Relaxed structures: amorphous Al0.6Pr0.4O1.5 on GaN

The learned potential PET-MAD made the insulator by melting and quenching. DFT then relaxed each cell, the stacks only partly.

A periodic stack with two interfaces, and hydrogen caps where the channel is cut (Al28Ga120H18N120O78Pr18), relaxed in r2SCAN:
382
Lattice="9.5674 5.5237 0 -9.5674 5.5237 0 0 0 46.4711" pbc="T T T"
Ga 3.14 5.459 0.029
Ga -1.601 2.696 0.055
Ga -0.012 5.445 0.092
Ga -1.53 8.204 0.079
Ga 6.406 5.459 0.224
N -6.362 7.349 0.529
N -4.832 4.553 0.568
N -1.661 4.569 0.61
N 3.207 7.32 0.597
N -3.201 7.371 0.627
N 1.594 10.075 0.571
N -0.017 1.776 0.672
N 1.574 4.528 0.686
N 4.753 4.568 0.66
N 0.026 7.272 0.732
N 6.375 7.335 0.713
N -1.544 10.045 0.713
Ga -4.797 4.596 2.544
Ga -6.373 7.364 2.527
Ga 1.598 10.122 2.545
Ga -3.193 1.849 2.627
Ga 0 1.832 2.597
Ga -1.61 4.601 2.578
Ga 1.592 4.591 2.607
Ga 4.77 4.59 2.602
Ga -3.196 7.37 2.577
Ga 0.007 7.356 2.632
Ga 3.194 7.362 2.563
Ga -1.573 10.115 2.629
N 0 0 3.237
N -4.784 2.762 3.237
N -1.595 2.762 3.237
N 1.595 2.762 3.237
N 4.784 2.762 3.237
N -6.378 5.524 3.237
N -3.189 5.524 3.237
N 0 5.524 3.237
N 3.189 5.524 3.237
N 6.378 5.524 3.237
N -1.595 8.286 3.237
N 1.595 8.286 3.237
Ga 0 0 5.194
Ga -4.784 2.762 5.194
Ga -1.595 2.762 5.194
Ga 1.595 2.762 5.194
Ga 4.784 2.762 5.194
Ga -6.378 5.524 5.194
Ga -3.189 5.524 5.194
Ga 0 5.524 5.194
Ga 3.189 5.524 5.194
Ga 6.378 5.524 5.194
Ga -1.595 8.286 5.194
Ga 1.595 8.286 5.194
N -3.189 1.841 5.835
N 0 1.841 5.835
N 3.189 1.841 5.835
N -7.973 4.603 5.835
N -4.784 4.603 5.835
N -1.595 4.603 5.835
N 1.595 4.603 5.835
N 4.784 4.603 5.835
N 7.973 4.603 5.835
N -3.189 7.365 5.835
N 0 7.365 5.835
N 3.189 7.365 5.835
Ga -3.189 1.841 7.792
Ga 0 1.841 7.792
Ga 3.189 1.841 7.792
Ga -7.973 4.603 7.792
Ga -4.784 4.603 7.792
Ga -1.595 4.603 7.792
Ga 1.595 4.603 7.792
Ga 4.784 4.603 7.792
Ga 7.973 4.603 7.792
Ga -3.189 7.365 7.792
Ga 0 7.365 7.792
Ga 3.189 7.365 7.792
N 0 0 8.432
N -4.784 2.762 8.432
N -1.595 2.762 8.432
N 1.595 2.762 8.432
N 4.784 2.762 8.432
N -6.378 5.524 8.432
N -3.189 5.524 8.432
N 0 5.524 8.432
N 3.189 5.524 8.432
N 6.378 5.524 8.432
N -1.595 8.286 8.432
N 1.595 8.286 8.432
Ga 0 0 10.389
Ga -4.784 2.762 10.389
Ga -1.595 2.762 10.389
Ga 1.595 2.762 10.389
Ga 4.784 2.762 10.389
Ga -6.378 5.524 10.389
Ga -3.189 5.524 10.389
Ga 0 5.524 10.389
Ga 3.189 5.524 10.389
Ga 6.378 5.524 10.389
Ga -1.595 8.286 10.389
Ga 1.595 8.286 10.389
N -3.189 1.841 11.029
N 0 1.841 11.029
N 3.189 1.841 11.029
N -7.973 4.603 11.029
N -4.784 4.603 11.029
N -1.595 4.603 11.029
N 1.595 4.603 11.029
N 4.784 4.603 11.029
N 7.973 4.603 11.029
N -3.189 7.365 11.029
N 0 7.365 11.029
N 3.189 7.365 11.029
H -3.189 1.841 12.049
H 0 1.841 12.049
H 3.189 1.841 12.049
H -7.973 4.603 12.049
H -1.595 4.603 12.049
H 4.784 4.603 12.049
H -3.189 7.365 12.049
H 0 7.365 12.049
H 3.189 7.365 12.049
H -3.189 1.841 16.009
H 0 1.841 16.009
H 3.189 1.841 16.009
H -7.973 4.603 16.009
H -1.595 4.603 16.009
H 4.784 4.603 16.009
H -3.189 7.365 16.009
H 0 7.365 16.009
H 3.189 7.365 16.009
N -3.189 1.841 17.029
N 0 1.841 17.029
N 3.189 1.841 17.029
N -7.973 4.603 17.029
N -4.784 4.603 17.029
N -1.595 4.603 17.029
N 1.595 4.603 17.029
N 4.784 4.603 17.029
N 7.973 4.603 17.029
N -3.189 7.365 17.029
N 0 7.365 17.029
N 3.189 7.365 17.029
Ga 0 0 17.669
Ga -4.784 2.762 17.669
Ga -1.595 2.762 17.669
Ga 1.595 2.762 17.669
Ga 4.784 2.762 17.669
Ga -6.378 5.524 17.669
Ga -3.189 5.524 17.669
Ga 0 5.524 17.669
Ga 3.189 5.524 17.669
Ga 6.378 5.524 17.669
Ga -1.595 8.286 17.669
Ga 1.595 8.286 17.669
N 0 0 19.626
N -4.784 2.762 19.626
N -1.595 2.762 19.626
N 1.595 2.762 19.626
N 4.784 2.762 19.626
N -6.378 5.524 19.626
N -3.189 5.524 19.626
N 0 5.524 19.626
N 3.189 5.524 19.626
N 6.378 5.524 19.626
N -1.595 8.286 19.626
N 1.595 8.286 19.626
Ga -3.189 1.841 20.266
Ga 0 1.841 20.266
Ga 3.189 1.841 20.266
Ga -7.973 4.603 20.266
Ga -4.784 4.603 20.266
Ga -1.595 4.603 20.266
Ga 1.595 4.603 20.266
Ga 4.784 4.603 20.266
Ga 7.973 4.603 20.266
Ga -3.189 7.365 20.266
Ga 0 7.365 20.266
Ga 3.189 7.365 20.266
N -3.189 1.841 22.223
N 0 1.841 22.223
N 3.189 1.841 22.223
N -7.973 4.603 22.223
N -4.784 4.603 22.223
N -1.595 4.603 22.223
N 1.595 4.603 22.223
N 4.784 4.603 22.223
N 7.973 4.603 22.223
N -3.189 7.365 22.223
N 0 7.365 22.223
N 3.189 7.365 22.223
Ga 0 0 22.863
Ga -4.784 2.762 22.863
Ga -1.595 2.762 22.863
Ga 1.595 2.762 22.863
Ga 4.784 2.762 22.863
Ga -6.378 5.524 22.863
Ga -3.189 5.524 22.863
Ga 0 5.524 22.863
Ga 3.189 5.524 22.863
Ga 6.378 5.524 22.863
Ga -1.595 8.286 22.863
Ga 1.595 8.286 22.863
N 0 0 24.82
N -4.784 2.762 24.82
N -1.595 2.762 24.82
N 1.595 2.762 24.82
N 4.784 2.762 24.82
N -6.378 5.524 24.82
N -3.189 5.524 24.82
N 0 5.524 24.82
N 3.189 5.524 24.82
N 6.378 5.524 24.82
N -1.595 8.286 24.82
N 1.595 8.286 24.82
Ga -4.79 4.625 25.434
Ga 4.788 4.608 25.437
Ga 7.98 4.606 25.441
Ga -3.196 7.372 25.438
Ga 3.182 7.355 25.397
Ga -3.167 1.837 25.457
Ga -0.009 1.853 25.533
Ga 3.174 1.853 25.491
Ga -7.97 4.621 25.458
Ga -1.576 4.617 25.516
Ga 1.593 4.602 25.49
Ga 0.004 7.367 25.453
N 3.214 7.362 27.326
N 3.155 1.909 27.44
N -4.783 4.635 27.408
N 1.629 4.647 27.446
N 7.984 4.622 27.365
N -7.943 4.686 27.39
N 4.818 4.652 27.378
N -3.221 7.405 27.37
N 0.037 7.436 27.39
N -3.165 1.864 27.454
N -0.063 1.894 27.518
N -1.527 4.719 27.515
Ga -4.786 2.786 27.77
Ga 4.766 2.831 27.991
Ga 3.24 5.541 28.004
Ga 6.423 5.525 28.022
Ga -3.196 5.584 28.034
Ga -1.604 8.3 27.951
Ga 1.645 8.373 27.972
Ga 0.006 0.018 28.067
Ga -6.383 5.589 28.113
Ga 0.129 5.637 28.145
Ga 1.553 2.811 28.218
Ga -1.63 2.883 28.252
O 2.264 8.368 29.677
O -3.506 5.821 29.847
O -1.671 8.246 29.803
O -0.077 10.629 29.833
O 4.707 2.985 29.876
O 1.241 3.101 29.945
O -2.348 3.246 29.907
O 6.479 5.2 29.889
O 3.506 5.676 29.891
O -6.239 5.806 29.921
O 0.568 6.26 29.941
Al -4.875 6.793 30.523
Al 2.242 6.816 30.558
Al -1.504 9.909 30.566
Al 4.856 4.649 30.658
Al -0.753 7.079 30.863
Al -2.661 4.662 30.954
Pr 1.751 9.947 31.461
Al 0.941 2.754 31.611
O -1.597 5.838 31.716
O -0.269 8.418 31.846
Pr 6.72 7.166 32.095
O 2.412 7.513 32.105
O 1.724 1.248 32.212
O -0.719 2.491 32.156
O -3.644 3.956 32.19
O 8.031 5.069 32.18
O -4.779 7.004 32.202
O 5.139 5.163 32.266
O 1.543 3.839 32.886
Al -6.281 6.701 33.014
O -6.242 4.912 33.153
Al -0.906 9.325 33.232
Al -4.734 4.135 33.564
O -2.257 8.678 34.086
O 0.601 9.604 34.059
Pr -2.06 6.339 34.165
Al 2.504 3.901 34.317
O 4.765 8.05 34.255
Pr -0.124 2.216 34.398
O 3.291 2.288 34.391
O 7.263 6.848 34.375
Pr 2.433 7.475 34.363
Pr 5.822 4.882 34.587
O -4.009 5.12 34.828
O 0.25 6.471 34.818
O 3.398 5.314 34.902
O -1.271 4.231 35.119
O 1.365 3.842 35.709
Al 0.977 10.016 35.71
O -6.898 4.152 35.94
Al 0.072 5.074 35.874
O 0.702 0.64 36.009
Pr -3.089 2.998 36.057
Pr -5.113 6.753 36.188
O 4.718 3.579 36.602
O -2.813 6.86 36.551
O 6.976 5.18 36.788
O -0.031 9.021 36.915
O 2.327 7.352 37.112
O -0.738 2.499 37.349
Pr 2.804 5.007 37.365
Al 3.197 8.877 37.41
O 0.278 5.777 37.477
Al 0.567 1.357 37.611
O -4.728 2.947 37.585
Al 0.639 7.491 37.681
Al 5.756 4.334 37.794
Al -1.236 10.094 37.772
O -2.425 4.498 38.19
Al -2.796 6.203 38.165
O 2.2 1.75 38.252
O -4.615 6.224 38.487
O -0.152 0.111 38.656
Al -1.286 3.298 38.825
O -6.705 4.451 38.781
O 4.613 5.167 38.8
O -2.497 9.346 38.875
Al -6.262 6.161 39.091
O 0.762 7.82 39.395
O -2.037 6.835 39.614
O 0.14 3.879 39.679
O -2.44 2.381 39.796
Pr -4.286 3.859 39.86
Al -2.39 8.358 40.405
Pr 0.986 9.903 40.497
Pr -0.014 6.029 40.654
Pr 6.019 6.08 40.713
O -6.448 6.333 40.792
Pr 1.561 2.6 41.039
O 4.384 7.625 40.982
O -1.158 9.364 41.174
O -3.668 8.456 41.603
O -3.748 4.978 41.802
O 0.819 0.888 42.386
O 1.886 9.411 42.515
O 0 3.503 42.601
O 2.853 3.631 42.603
O 1.36 6.035 42.636
O -1.166 6.681 42.55
O 7.575 6.671 42.636
Pr -4.922 6.644 42.839
O 5.087 5.639 42.902
Pr 3.224 7.488 43.05
Pr -2.101 4.555 43.3
Pr -2.188 9.403 43.309
Al -0.329 1.806 43.56
Al 4.114 4.345 43.615
Al -8.066 5.233 43.582
Al 1.336 4.363 43.687
Al 0.078 6.948 43.873
Al 6.408 6.835 43.979
O 4.99 3.048 44.462
O -6.583 5.61 44.458
O 0.035 0.059 44.573
O 1.116 2.77 44.643
O -3.514 5.728 44.623
O 5.07 7.903 44.562
O -1.73 2.475 44.672
O 2.924 5.146 44.664
O 0.007 5.339 44.701
O 1.463 7.84 44.664
O -1.169 8.02 44.761
O 6.654 5.407 44.923
Ga -6.402 5.499 46.323
Ga 1.542 2.704 46.423
Ga -3.263 5.544 46.422
Ga 4.821 8.217 46.416
Ga -4.751 8.299 46.357
Ga -0.024 10.999 46.446
Ga 1.567 8.196 46.455

A periodic stack with two interfaces, and hydrogen caps where the channel is cut (Al28Ga120H18N120O78Pr18), relaxed in r2SCAN:
382
Lattice="9.5674 5.5237 0 -9.5674 5.5237 0 0 0 47.2114" pbc="T T T"
Ga -1.533 2.792 0.005
Ga 3.205 5.486 0.025
Ga -4.724 8.271 0.025
Ga 1.623 8.254 0.02
Ga -4.79 2.792 0.146
N 0.03 1.805 0.58
N -3.149 1.856 0.631
N -7.908 4.58 0.645
N -1.574 4.621 0.609
N 1.589 4.572 0.636
N 4.827 4.589 0.635
N -6.32 7.324 0.61
N -3.13 7.385 0.623
N -1.574 10.13 0.606
N -4.731 4.641 0.657
N 3.207 7.324 0.666
N 0.029 7.368 0.652
Ga -3.179 1.841 2.594
Ga 0.005 1.833 2.568
Ga -7.96 4.602 2.58
Ga -4.778 4.623 2.595
Ga -1.594 4.611 2.57
Ga 1.586 4.6 2.581
Ga 4.79 4.601 2.592
Ga -6.37 7.353 2.572
Ga -3.178 7.369 2.579
Ga 0.002 7.365 2.586
Ga 3.182 7.357 2.611
Ga -1.59 10.124 2.569
N 0 0 3.237
N -4.784 2.762 3.237
N -1.595 2.762 3.237
N 1.595 2.762 3.237
N 4.784 2.762 3.237
N -6.378 5.524 3.237
N -3.189 5.524 3.237
N 0 5.524 3.237
N 3.189 5.524 3.237
N 6.378 5.524 3.237
N -1.595 8.286 3.237
N 1.595 8.286 3.237
Ga 0 0 5.194
Ga -4.784 2.762 5.194
Ga -1.595 2.762 5.194
Ga 1.595 2.762 5.194
Ga 4.784 2.762 5.194
Ga -6.378 5.524 5.194
Ga -3.189 5.524 5.194
Ga 0 5.524 5.194
Ga 3.189 5.524 5.194
Ga 6.378 5.524 5.194
Ga -1.595 8.286 5.194
Ga 1.595 8.286 5.194
N -3.189 1.841 5.835
N 0 1.841 5.835
N 3.189 1.841 5.835
N -7.973 4.603 5.835
N -4.784 4.603 5.835
N -1.595 4.603 5.835
N 1.595 4.603 5.835
N 4.784 4.603 5.835
N 7.973 4.603 5.835
N -3.189 7.365 5.835
N 0 7.365 5.835
N 3.189 7.365 5.835
Ga -3.189 1.841 7.792
Ga 0 1.841 7.792
Ga 3.189 1.841 7.792
Ga -7.973 4.603 7.792
Ga -4.784 4.603 7.792
Ga -1.595 4.603 7.792
Ga 1.595 4.603 7.792
Ga 4.784 4.603 7.792
Ga 7.973 4.603 7.792
Ga -3.189 7.365 7.792
Ga 0 7.365 7.792
Ga 3.189 7.365 7.792
N 0 0 8.432
N -4.784 2.762 8.432
N -1.595 2.762 8.432
N 1.595 2.762 8.432
N 4.784 2.762 8.432
N -6.378 5.524 8.432
N -3.189 5.524 8.432
N 0 5.524 8.432
N 3.189 5.524 8.432
N 6.378 5.524 8.432
N -1.595 8.286 8.432
N 1.595 8.286 8.432
Ga 0 0 10.389
Ga -4.784 2.762 10.389
Ga -1.595 2.762 10.389
Ga 1.595 2.762 10.389
Ga 4.784 2.762 10.389
Ga -6.378 5.524 10.389
Ga -3.189 5.524 10.389
Ga 0 5.524 10.389
Ga 3.189 5.524 10.389
Ga 6.378 5.524 10.389
Ga -1.595 8.286 10.389
Ga 1.595 8.286 10.389
N -3.189 1.841 11.029
N 0 1.841 11.029
N 3.189 1.841 11.029
N -7.973 4.603 11.029
N -4.784 4.603 11.029
N -1.595 4.603 11.029
N 1.595 4.603 11.029
N 4.784 4.603 11.029
N 7.973 4.603 11.029
N -3.189 7.365 11.029
N 0 7.365 11.029
N 3.189 7.365 11.029
H -3.189 1.841 12.049
H 0 1.841 12.049
H 3.189 1.841 12.049
H -7.973 4.603 12.049
H -1.595 4.603 12.049
H 4.784 4.603 12.049
H -3.189 7.365 12.049
H 0 7.365 12.049
H 3.189 7.365 12.049
H -3.189 1.841 16.009
H 0 1.841 16.009
H 3.189 1.841 16.009
H -7.973 4.603 16.009
H -1.595 4.603 16.009
H 4.784 4.603 16.009
H -3.189 7.365 16.009
H 0 7.365 16.009
H 3.189 7.365 16.009
N -3.189 1.841 17.029
N 0 1.841 17.029
N 3.189 1.841 17.029
N -7.973 4.603 17.029
N -4.784 4.603 17.029
N -1.595 4.603 17.029
N 1.595 4.603 17.029
N 4.784 4.603 17.029
N 7.973 4.603 17.029
N -3.189 7.365 17.029
N 0 7.365 17.029
N 3.189 7.365 17.029
Ga 0 0 17.669
Ga -4.784 2.762 17.669
Ga -1.595 2.762 17.669
Ga 1.595 2.762 17.669
Ga 4.784 2.762 17.669
Ga -6.378 5.524 17.669
Ga -3.189 5.524 17.669
Ga 0 5.524 17.669
Ga 3.189 5.524 17.669
Ga 6.378 5.524 17.669
Ga -1.595 8.286 17.669
Ga 1.595 8.286 17.669
N 0 0 19.626
N -4.784 2.762 19.626
N -1.595 2.762 19.626
N 1.595 2.762 19.626
N 4.784 2.762 19.626
N -6.378 5.524 19.626
N -3.189 5.524 19.626
N 0 5.524 19.626
N 3.189 5.524 19.626
N 6.378 5.524 19.626
N -1.595 8.286 19.626
N 1.595 8.286 19.626
Ga -3.189 1.841 20.266
Ga 0 1.841 20.266
Ga 3.189 1.841 20.266
Ga -7.973 4.603 20.266
Ga -4.784 4.603 20.266
Ga -1.595 4.603 20.266
Ga 1.595 4.603 20.266
Ga 4.784 4.603 20.266
Ga 7.973 4.603 20.266
Ga -3.189 7.365 20.266
Ga 0 7.365 20.266
Ga 3.189 7.365 20.266
N -3.189 1.841 22.223
N 0 1.841 22.223
N 3.189 1.841 22.223
N -7.973 4.603 22.223
N -4.784 4.603 22.223
N -1.595 4.603 22.223
N 1.595 4.603 22.223
N 4.784 4.603 22.223
N 7.973 4.603 22.223
N -3.189 7.365 22.223
N 0 7.365 22.223
N 3.189 7.365 22.223
Ga 0 0 22.863
Ga -4.784 2.762 22.863
Ga -1.595 2.762 22.863
Ga 1.595 2.762 22.863
Ga 4.784 2.762 22.863
Ga -6.378 5.524 22.863
Ga -3.189 5.524 22.863
Ga 0 5.524 22.863
Ga 3.189 5.524 22.863
Ga 6.378 5.524 22.863
Ga -1.595 8.286 22.863
Ga 1.595 8.286 22.863
N 0 0 24.82
N -4.784 2.762 24.82
N -1.595 2.762 24.82
N 1.595 2.762 24.82
N 4.784 2.762 24.82
N -6.378 5.524 24.82
N -3.189 5.524 24.82
N 0 5.524 24.82
N 3.189 5.524 24.82
N 6.378 5.524 24.82
N -1.595 8.286 24.82
N 1.595 8.286 24.82
Ga 1.566 4.586 25.44
Ga 4.81 4.581 25.416
Ga 3.186 7.39 25.37
Ga -3.174 1.839 25.47
Ga -0.017 1.833 25.514
Ga -7.964 4.608 25.492
Ga -4.799 4.625 25.461
Ga -1.603 4.595 25.502
Ga -6.376 7.357 25.526
Ga -3.203 7.38 25.518
Ga -0.018 7.381 25.493
Ga -1.595 10.118 25.489
N 3.189 7.373 27.297
N -3.183 1.843 27.412
N -4.851 4.645 27.391
N 4.77 4.582 27.357
N 7.919 4.582 27.43
N -0.072 7.414 27.439
N 1.599 10.103 27.435
N -0.061 1.813 27.484
N 3.143 1.827 27.494
N -1.624 4.606 27.485
N 1.563 4.608 27.458
N -3.295 7.407 27.492
Ga 3.197 5.539 27.608
Ga -4.797 2.776 27.897
Ga -3.258 5.552 28.03
Ga 1.544 2.715 28.136
Ga 6.342 5.519 28.057
Ga -0.039 5.593 28.081
Ga 1.613 8.249 28.06
Ga -0.029 10.963 28.085
Ga -1.639 2.757 28.199
Ga -6.451 5.524 28.213
Ga -1.706 8.298 28.183
Ga 4.659 2.817 28.254
O -4.825 2.922 29.695
O 6.09 5.474 29.847
O 1.851 7.813 29.791
O 1.409 2.794 29.939
O -3.447 5.417 29.878
O 0.059 5.681 29.915
O 0.061 10.665 29.878
O 4.32 3.293 30.012
O -1.903 8.254 30.049
O -1.727 2.74 30.114
O -6.312 5.402 30.123
Al -4.853 4.501 30.404
Pr 2.089 4.889 30.855
Pr 0.192 8.495 31.061
Pr -0.033 1.449 31.23
Pr -1.627 4.992 31.267
Pr 5.814 7.185 31.296
Pr 5.994 3.796 31.462
O -4.663 4.05 32.121
O 0.416 3.992 32.176
O 7.542 5.705 32.226
O 4.051 5.844 32.22
O 1.602 6.824 32.472
O 0.72 10.301 32.653
Pr -6.593 5.185 32.913
O -1.079 6.885 32.9
Al 3.154 6.799 33.377
O -2.677 4.695 33.503
O 6.213 7.435 33.669
O -0.494 2.073 33.763
Al 7.685 6.486 33.819
Al 0.34 3.623 33.88
Al 0.538 6.695 33.871
Al -3.933 3.516 33.978
O 5.043 3.487 33.99
O 3.519 8.531 33.995
Al -1.872 6.008 34.25
Al 0.149 9.99 34.318
O -6.35 6.805 34.549
O 1.931 3.686 34.601
O -0.222 5.23 34.663
O 0.435 8.282 34.672
Al 3.548 3.004 34.794
O 8.228 5.168 34.927
O 2.231 6.567 34.945
O -7.828 4.793 35.08
Al 2.183 8.444 35.289
O -2.604 6.859 35.538
O -3.874 3.632 35.745
Pr 6.213 3.748 36.04
Al -7.18 6.166 36.029
O 3.859 3.265 36.546
O 5.963 6.083 36.641
Pr 1.49 4.849 36.785
Al -3.74 2.28 36.931
O 2.285 8.617 36.996
O 1.235 1.439 37.065
O -5.94 5.609 37.15
Pr -3.086 5.439 37.251
O -0.692 4.652 37.612
O -0.712 9.036 37.727
Pr -0.955 0.627 37.816
O -2.231 2.579 37.797
Al 0.893 8.354 38.09
O -4.846 3.038 38.16
Al -6.314 4.19 38.227
O -3.343 7.703 38.208
O 0.994 6.661 38.479
Pr -5.986 7.572 38.743
Al -1.198 3.594 38.943
Al -2.016 8.684 38.937
O 2.622 4.568 38.978
O 6.954 4.802 39.117
O 1.721 9.438 39.246
O -5.332 5.083 39.575
O -0.502 2.083 39.655
Al -4.271 3.683 39.743
O -2.648 4.433 39.717
Al 1.376 5.562 39.825
Pr 4.9 5.351 39.942
O -1.186 8.017 40.334
O 0.035 4.453 40.372
O 4.584 3.096 40.659
O 5.068 7.816 40.728
O 2.029 2.105 41.037
Al 0.391 2.755 41.021
O 1.773 6.499 41.24
Pr -1.939 6.117 41.323
Pr 0.885 8.723 41.381
Al 3.463 2.656 41.932
O 5.424 5.595 42.189
Al 5.099 7.316 42.382
O -0.193 2.508 42.683
O -0.62 10.002 42.969
O 2.943 3.906 43.075
O -5.695 6.918 43.132
O -1.494 4.991 43.248
O -2.928 7.307 43.227
O -3.077 2.461 43.268
O -0.095 7.412 43.278
O 3.666 7.702 43.312
O 1.88 9.61 43.346
Pr 6.801 4.229 43.519
Al -1.475 3.288 43.602
Pr 1.849 6.096 43.663
Pr 1.433 0.828 43.758
Al -4.329 6.794 44.283
Al -1.422 6.532 44.395
Al 0.227 9.047 44.377
Al 3.202 9.006 44.524
Al 3.237 3.521 44.759
Al -3.347 2.001 44.969
O -1.758 2.78 45.339
O -6.172 5.198 45.261
O -0.073 5.711 45.341
O 6.361 5.806 45.335
O -3.11 5.94 45.321
O -4.775 8.282 45.288
O -1.328 8.299 45.292
O 1.891 2.555 45.372
O 3.15 5.133 45.441
O 1.736 8.201 45.364
O 0.245 10.652 45.37
O -4.804 2.822 45.509
Ga -6.328 5.474 47.107
Ga -3.156 5.547 47.148
Ga 0.029 5.538 47.145
Ga 1.637 2.725 47.206
Ga 6.404 5.528 47.198
Ga -1.531 8.293 47.159
Ga 0.057 10.983 47.157
